Relaxed structures: Im-3m Na(110) on I4/mmm NbPd3(101)

10 cells of Na(110) on 7 of NbPd3(101), with [1-1-5] along [15-1]; the film is strained by +0.1% and −2.1% in the plane and +1.4% along its normal. The learned potential PET-MAD placed the film on the substrate, for up to three pairs of terminations. DFT then relaxed up to 6 Å on each side of the interface, with the rest of the substrate held and the rest of the film rigid, and the same atoms of each slab alone.

The interface (Na40Nb28Pd84), relaxed in r2SCAN+rVV10:
152
Lattice="-9.7408 4.4471 0 -7.7926 -8.8942 0 0 0 38.4" pbc="T T F"
Pd -13.64 -5.935 7.352
Pd -9.744 -5.935 7.352
Pd -5.847 -5.935 7.352
Pd -11.692 -1.488 7.352
Pd -7.795 -1.488 7.352
Pd -3.899 -1.488 7.352
Pd -9.744 2.959 7.352
Pd -7.793 -7.774 8.209
Pd -13.638 -3.327 8.209
Pd -9.742 -3.327 8.209
Pd -5.845 -3.327 8.209
Pd -11.69 1.12 8.209
Pd -7.793 1.12 8.209
Pd -3.897 1.12 8.209
Nb -15.583 -5.095 8.971
Nb -11.686 -5.095 8.971
Nb -7.79 -5.095 8.971
Nb -13.634 -0.648 8.971
Nb -9.738 -0.648 8.971
Nb -5.842 -0.648 8.971
Nb -1.946 -0.648 8.971
Pd -9.742 -6.916 9.941
Pd -15.586 -2.469 9.941
Pd -11.69 -2.469 9.941
Pd -7.793 -2.469 9.941
Pd -3.897 -2.469 9.941
Pd -9.742 1.978 9.941
Pd -5.845 1.978 9.941
Pd -7.795 -8.697 10.792
Pd -13.64 -4.25 10.792
Pd -9.743 -4.25 10.792
Pd -5.847 -4.25 10.792
Pd -11.692 0.197 10.792
Pd -7.795 0.197 10.792
Pd -3.899 0.197 10.792
Pd -11.689 -6.042 11.636
Pd -7.792 -6.042 11.636
Pd -13.637 -1.595 11.636
Pd -9.741 -1.595 11.636
Pd -5.844 -1.595 11.636
Pd -1.948 -1.595 11.636
Pd -7.792 2.852 11.636
Nb -9.741 -7.861 12.509
Nb -15.585 -3.414 12.509
Nb -11.689 -3.414 12.509
Nb -7.793 -3.414 12.509
Nb -3.896 -3.414 12.509
Nb -9.741 1.033 12.509
Nb -5.844 1.033 12.509
Pd -13.637 -5.211 13.385
Pd -9.741 -5.211 13.385
Pd -5.844 -5.211 13.385
Pd -11.689 -0.763 13.385
Pd -7.793 -0.763 13.385
Pd -3.896 -0.763 13.385
Pd -9.741 3.684 13.385
Pd -11.689 -7.007 14.26
Pd -7.793 -7.007 14.26
Pd -13.637 -2.56 14.26
Pd -9.741 -2.56 14.26
Pd -5.844 -2.56 14.26
Pd -11.689 1.887 14.26
Pd -7.793 1.887 14.26
Pd -15.585 -4.362 15.123
Pd -11.689 -4.36 15.12
Pd -7.791 -4.361 15.127
Pd -3.897 -4.361 15.127
Pd -9.746 0.086 15.122
Pd -5.841 0.087 15.124
Pd -1.946 0.089 15.123
Nb -13.639 -6.164 15.993
Nb -9.737 -6.161 15.995
Nb -5.846 -6.16 15.996
Nb -11.7 -1.718 15.998
Nb -7.797 -1.716 15.995
Nb -3.902 -1.71 15.994
Nb -9.749 2.731 15.99
Pd -7.787 -7.96 16.876
Pd -13.644 -3.516 16.873
Pd -9.744 -3.521 16.879
Pd -5.844 -3.513 16.881
Pd -11.701 0.934 16.881
Pd -7.798 0.925 16.863
Pd -3.891 0.929 16.888
Pd -15.592 -5.324 17.724
Pd -11.688 -5.324 17.701
Pd -7.779 -5.315 17.726
Pd -13.637 -0.862 17.733
Pd -9.765 -0.88 17.711
Pd -5.842 -0.871 17.715
Pd -1.945 -0.86 17.712
Pd -9.716 -7.124 18.699
Pd -15.579 -2.682 18.687
Pd -11.717 -2.709 18.685
Pd -7.812 -2.684 18.686
Pd -3.913 -2.659 18.696
Pd -5.862 1.746 18.682
Pd -9.747 1.755 18.66
Nb -13.666 -4.503 19.406
Nb -9.722 -4.487 19.432
Nb -7.823 -0.035 19.39
Nb -9.735 4.437 19.444
Nb -5.815 -4.435 19.461
Nb -11.719 0.003 19.458
Nb -3.863 -0.016 19.461
Pd -11.7 -6.083 20.28
Pd -7.723 -6.043 20.348
Pd -13.644 -1.664 20.35
Pd -1.916 -1.672 20.294
Pd -9.822 -1.641 20.315
Pd -5.898 -1.579 20.322
Pd -7.839 2.758 20.341
Na -11.694 -3.638 21.942
Na -7.971 -3.047 21.922
Na -5.732 1.278 21.906
Na -9.736 -7.255 21.979
Na -15.383 -3.666 21.953
Na -3.944 -2.286 22.153
Na -9.046 0.461 22.194
Na -5.773 -5.227 22.597
Na -12.016 -0.601 22.593
Na -10.084 3.27 22.568
Na -6.779 -1.058 24.784
Na -6.961 2.635 24.91
Na -11.146 -5.569 24.967
Na -3.337 -0.192 25.095
Na -13.819 -2.779 25.235
Na -10.253 -2.001 25.213
Na -7.671 -8.013 25.326
Na -7.667 -4.588 25.355
Na -4.096 -3.731 25.464
Na -10.348 1.51 25.47
Na -9.391 -6.822 28.271
Na -5.884 -5.932 28.271
Na -16.015 -5.043 28.271
Na -12.508 -4.153 28.271
Na -9.001 -3.264 28.271
Na -5.495 -2.374 28.271
Na -1.988 -1.485 28.271
Na -12.118 -0.596 28.271
Na -8.612 0.294 28.271
Na -5.105 1.183 28.271
Na -7.832 -8.152 31.269
Na -10.949 -5.483 31.269
Na -7.443 -4.594 31.269
Na -3.936 -3.705 31.269
Na -14.066 -2.815 31.269
Na -10.56 -1.926 31.269
Na -7.053 -1.036 31.269
Na -3.546 -0.147 31.269
Na -10.17 1.632 31.269
Na -6.663 2.521 31.269

The strained slab of Im-3m Na(110) alone (Na40), relaxed in r2SCAN+rVV10:
40
Lattice="-9.7408 4.4471 0 -7.7926 -8.8942 0 0 0 22.4" pbc="T T F"
Na -9.383 -6.815 6.702
Na -5.876 -5.925 6.702
Na -16.007 -5.036 6.702
Na -12.5 -4.147 6.702
Na -8.993 -3.257 6.702
Na -5.487 -2.368 6.702
Na -1.98 -1.478 6.702
Na -12.11 -0.589 6.702
Na -8.604 0.301 6.702
Na -5.097 1.19 6.702
Na -7.824 -8.149 9.703
Na -10.941 -5.481 9.703
Na -7.435 -4.591 9.703
Na -3.928 -3.702 9.703
Na -14.058 -2.812 9.703
Na -10.552 -1.923 9.703
Na -7.045 -1.034 9.703
Na -3.538 -0.144 9.703
Na -10.162 1.635 9.703
Na -6.655 2.524 9.703
Na -9.382 -6.82 12.7
Na -5.875 -5.931 12.7
Na -16.005 -5.041 12.7
Na -12.499 -4.152 12.7
Na -8.992 -3.262 12.7
Na -5.485 -2.373 12.7
Na -1.979 -1.484 12.7
Na -12.109 -0.594 12.7
Na -8.602 0.295 12.7
Na -5.096 1.185 12.7
Na -7.823 -8.15 15.698
Na -10.94 -5.482 15.698
Na -7.433 -4.593 15.698
Na -3.927 -3.703 15.698
Na -14.057 -2.814 15.698
Na -10.55 -1.924 15.698
Na -7.044 -1.035 15.698
Na -3.537 -0.145 15.698
Na -10.161 1.633 15.698
Na -6.654 2.523 15.698

The interface (Na40Nb28Pd84), relaxed in r2SCAN+rVV10:
152
Lattice="-9.7408 4.4471 0 -7.7926 -8.8942 0 0 0 38.4" pbc="T T F"
Pd -13.64 -5.168 7.395
Pd -9.743 -5.168 7.395
Pd -5.847 -5.168 7.395
Pd -11.692 -0.721 7.395
Pd -7.795 -0.721 7.395
Pd -3.899 -0.721 7.395
Pd -9.743 3.726 7.395
Nb -11.693 -6.774 8.363
Nb -7.797 -6.774 8.363
Nb -13.642 -2.327 8.363
Nb -9.745 -2.327 8.363
Nb -5.849 -2.327 8.363
Nb -11.693 2.12 8.363
Nb -7.797 2.12 8.363
Pd -15.587 -4.12 9.002
Pd -11.691 -4.12 9.002
Pd -7.795 -4.12 9.002
Pd -3.898 -4.12 9.002
Pd -9.743 0.327 9.002
Pd -5.846 0.327 9.002
Pd -1.95 0.327 9.002
Pd -13.641 -5.95 9.985
Pd -9.744 -5.95 9.985
Pd -5.848 -5.95 9.985
Pd -11.692 -1.502 9.985
Pd -7.796 -1.502 9.985
Pd -3.9 -1.502 9.985
Pd -9.744 2.945 9.985
Pd -7.793 -7.763 10.844
Pd -13.637 -3.316 10.844
Pd -9.741 -3.315 10.844
Pd -5.845 -3.316 10.844
Pd -11.689 1.132 10.844
Pd -7.793 1.132 10.844
Pd -3.897 1.132 10.844
Nb -15.586 -5.107 11.754
Nb -11.689 -5.107 11.754
Nb -7.793 -5.107 11.754
Nb -13.638 -0.66 11.754
Nb -9.741 -0.66 11.754
Nb -5.845 -0.66 11.754
Nb -1.949 -0.66 11.754
Pd -9.741 -6.918 12.583
Pd -15.585 -2.47 12.583
Pd -11.689 -2.47 12.583
Pd -7.793 -2.47 12.583
Pd -3.896 -2.47 12.583
Pd -9.741 1.977 12.583
Pd -5.844 1.977 12.583
Pd -7.793 -8.714 13.459
Pd -13.637 -4.267 13.459
Pd -9.741 -4.267 13.459
Pd -5.844 -4.267 13.459
Pd -11.689 0.18 13.459
Pd -7.793 0.18 13.459
Pd -3.896 0.18 13.459
Pd -11.689 -6.064 14.335
Pd -7.793 -6.064 14.335
Pd -13.637 -1.617 14.335
Pd -9.741 -1.617 14.335
Pd -5.844 -1.617 14.335
Pd -1.948 -1.617 14.335
Pd -7.793 2.83 14.335
Nb -9.745 -7.855 15.229
Nb -15.582 -3.418 15.237
Nb -11.687 -3.421 15.24
Nb -7.796 -3.419 15.234
Nb -3.897 -3.413 15.225
Nb -9.74 1.033 15.229
Nb -5.844 1.038 15.23
Pd -13.637 -5.224 16.098
Pd -9.741 -5.226 16.097
Pd -5.846 -5.23 16.086
Pd -11.687 -0.789 16.087
Pd -7.799 -0.783 16.086
Pd -3.901 -0.778 16.085
Pd -9.739 3.67 16.088
Pd -11.693 -7.015 16.913
Pd -7.789 -7.023 16.915
Pd -13.632 -2.583 16.942
Pd -9.737 -2.586 16.942
Pd -5.852 -2.58 16.919
Pd -11.688 1.872 16.916
Pd -7.796 1.872 16.917
Pd -15.576 -4.361 17.81
Pd -7.796 -4.357 17.811
Pd -11.685 -4.349 17.812
Pd -3.895 -4.348 17.774
Pd -9.748 0.091 17.79
Pd -5.858 0.102 17.784
Pd -1.95 0.105 17.779
Nb -3.909 -1.701 18.75
Nb -13.68 -6.158 18.834
Nb -9.717 -6.159 18.828
Nb -5.831 -6.148 18.757
Nb -11.681 -1.706 18.775
Nb -7.801 -1.694 18.777
Nb -9.768 2.744 18.772
Pd -7.783 -7.919 19.496
Pd -5.84 -3.46 19.521
Pd -11.697 0.98 19.515
Pd -7.811 0.991 19.509
Pd -3.903 0.999 19.477
Pd -13.641 -3.489 19.574
Pd -9.727 -3.473 19.581
Pd -13.622 -0.849 20.349
Pd -11.688 -5.33 20.372
Pd -7.736 -5.349 20.405
Pd -9.707 -0.854 20.394
Pd -5.82 -0.851 20.363
Pd -2.021 -0.854 20.359
Pd -7.905 3.561 20.429
Na -3.983 -2.8 21.847
Na -7.615 -2.738 21.845
Na -15.346 -2.522 21.881
Na -11.687 -2.407 21.912
Na -10.203 1.749 21.921
Na -8.533 -7.945 22.184
Na -3.996 0.741 22.241
Na -13.651 -5.327 22.35
Na -7.391 0.63 22.274
Na -9.803 -5.004 22.378
Na -12.846 -0.274 24.838
Na -6.704 -5.465 24.868
Na -16.421 -4.796 24.945
Na -5.964 -1.862 25.003
Na -2.413 -1.163 25.01
Na -9.528 -2.832 25.183
Na -12.999 -3.717 25.304
Na -9.331 0.585 25.27
Na -10.108 -6.539 25.375
Na -5.762 1.592 25.384
Na -8.427 -7.774 28.2
Na -11.544 -5.106 28.2
Na -8.037 -4.216 28.2
Na -4.531 -3.327 28.2
Na -14.661 -2.437 28.2
Na -11.155 -1.548 28.2
Na -7.648 -0.659 28.2
Na -4.141 0.231 28.2
Na -10.765 2.01 28.2
Na -7.258 2.899 28.2
Na -9.986 -6.436 31.198
Na -6.479 -5.546 31.198
Na -16.609 -4.657 31.198
Na -13.102 -3.767 31.198
Na -9.596 -2.878 31.198
Na -6.089 -1.988 31.198
Na -2.582 -1.099 31.198
Na -12.713 -0.21 31.198
Na -9.206 0.68 31.198
Na -5.699 1.569 31.198

The interface (Na40Nb28Pd84), relaxed in r2SCAN+rVV10:
152
Lattice="-9.7408 4.4471 0 -7.7926 -8.8942 0 0 0 38.4" pbc="T T F"
Pd -15.588 -4.191 7.29
Pd -11.692 -4.191 7.29
Pd -7.796 -4.191 7.29
Pd -3.899 -4.191 7.29
Pd -9.744 0.257 7.29
Pd -5.847 0.257 7.29
Pd -1.951 0.257 7.29
Pd -13.639 -5.961 8.035
Pd -9.742 -5.961 8.035
Pd -5.846 -5.961 8.035
Pd -11.691 -1.514 8.035
Pd -7.794 -1.514 8.035
Pd -3.898 -1.514 8.035
Pd -9.742 2.933 8.035
Pd -7.794 -7.741 8.93
Pd -13.639 -3.294 8.93
Pd -9.742 -3.294 8.93
Pd -5.846 -3.294 8.93
Pd -11.691 1.153 8.93
Pd -7.794 1.153 8.93
Pd -3.898 1.153 8.93
Nb -15.588 -5.114 9.668
Nb -11.691 -5.114 9.668
Nb -7.795 -5.114 9.668
Nb -13.64 -0.667 9.668
Nb -9.743 -0.667 9.668
Nb -5.847 -0.667 9.668
Nb -1.951 -0.667 9.668
Pd -9.742 -6.921 10.669
Pd -15.587 -2.473 10.669
Pd -11.69 -2.473 10.669
Pd -7.794 -2.473 10.669
Pd -3.898 -2.473 10.669
Pd -9.742 1.974 10.669
Pd -5.846 1.974 10.669
Pd -7.795 -8.704 11.516
Pd -13.639 -4.257 11.516
Pd -9.743 -4.257 11.516
Pd -5.847 -4.257 11.516
Pd -11.691 0.19 11.516
Pd -7.795 0.19 11.516
Pd -3.899 0.19 11.516
Pd -11.689 -6.064 12.368
Pd -7.793 -6.064 12.368
Pd -13.637 -1.617 12.368
Pd -9.741 -1.617 12.368
Pd -5.844 -1.617 12.368
Pd -1.948 -1.617 12.368
Pd -7.793 2.83 12.368
Nb -9.741 -7.861 13.243
Nb -15.585 -3.414 13.243
Nb -11.689 -3.414 13.243
Nb -7.793 -3.414 13.243
Nb -3.896 -3.414 13.243
Nb -9.741 1.033 13.243
Nb -5.844 1.033 13.243
Pd -13.637 -5.211 14.119
Pd -9.741 -5.211 14.119
Pd -5.844 -5.211 14.119
Pd -11.689 -0.763 14.119
Pd -7.793 -0.763 14.119
Pd -3.896 -0.763 14.119
Pd -9.741 3.684 14.119
Pd -11.692 -7.007 14.987
Pd -7.793 -7.005 14.979
Pd -13.638 -2.56 14.987
Pd -9.745 -2.56 14.976
Pd -5.844 -2.558 14.977
Pd -11.684 1.887 14.991
Pd -7.794 1.887 14.987
Pd -15.582 -4.369 15.865
Pd -11.694 -4.365 15.863
Pd -7.796 -4.359 15.858
Pd -3.893 -4.358 15.859
Pd -9.743 0.083 15.866
Pd -5.846 0.086 15.861
Pd -1.952 0.085 15.861
Nb -13.641 -6.175 16.725
Nb -9.748 -6.171 16.71
Nb -5.843 -6.168 16.706
Nb -11.692 -1.718 16.711
Nb -7.801 -1.713 16.705
Nb -3.894 -1.718 16.711
Nb -9.739 2.713 16.723
Pd -7.79 -7.956 17.565
Pd -13.64 -3.511 17.598
Pd -9.755 -3.496 17.575
Pd -5.843 -3.5 17.57
Pd -11.687 0.937 17.61
Pd -7.796 0.946 17.601
Pd -3.903 0.942 17.602
Pd -11.696 -5.377 18.541
Pd -7.801 -5.397 18.522
Pd -13.642 -0.923 18.524
Pd -9.774 -0.916 18.545
Pd -5.834 -0.919 18.519
Pd -1.934 -0.931 18.536
Pd -7.772 3.502 18.561
Pd -7.801 -2.699 19.442
Pd -9.754 -7.157 19.506
Pd -15.574 -2.7 19.505
Pd -11.708 -2.697 19.521
Pd -3.896 -2.711 19.499
Pd -9.754 1.72 19.582
Pd -5.836 1.716 19.599
Nb -7.77 -8.866 19.946
Nb -13.6 -4.461 20.008
Nb -9.728 -4.433 19.971
Nb -5.875 -4.443 19.964
Nb -7.797 -0.066 19.978
Nb -3.892 -0.073 19.997
Nb -11.738 -0.042 20.038
Na -11.492 -6.395 21.924
Na -7.797 2.799 21.93
Na -7.923 -6.422 21.956
Na -1.681 -1.656 21.955
Na -14.193 -1.962 22.087
Na -7.833 -2.86 22.387
Na -4.499 -2.798 22.401
Na -11.281 -2.969 22.462
Na -9.738 0.047 22.6
Na -5.937 0.272 22.619
Na -16.593 -3.917 24.79
Na -2.675 -0.135 24.9
Na -9.781 -5.441 25.05
Na -6.25 -4.802 25.091
Na -12.427 0.515 25.101
Na -13.317 -6.368 25.251
Na -13.12 -2.97 25.411
Na -8.961 1.595 25.44
Na -9.518 -1.998 25.497
Na -6.051 -1.276 25.515
Na -8.318 -6.939 28.295
Na -14.942 -5.16 28.295
Na -11.435 -4.271 28.295
Na -7.929 -3.381 28.295
Na -4.422 -2.492 28.295
Na -14.553 -1.602 28.295
Na -11.046 -0.713 28.295
Na -7.539 0.177 28.295
Na -4.032 1.066 28.295
Na -10.656 2.845 28.295
Na -9.877 -5.601 31.293
Na -6.37 -4.711 31.293
Na -16.5 -3.822 31.293
Na -12.994 -2.932 31.293
Na -9.487 -2.043 31.293
Na -5.98 -1.153 31.293
Na -2.474 -0.264 31.293
Na -12.604 0.625 31.293
Na -9.098 1.515 31.293
Na -5.591 2.404 31.293
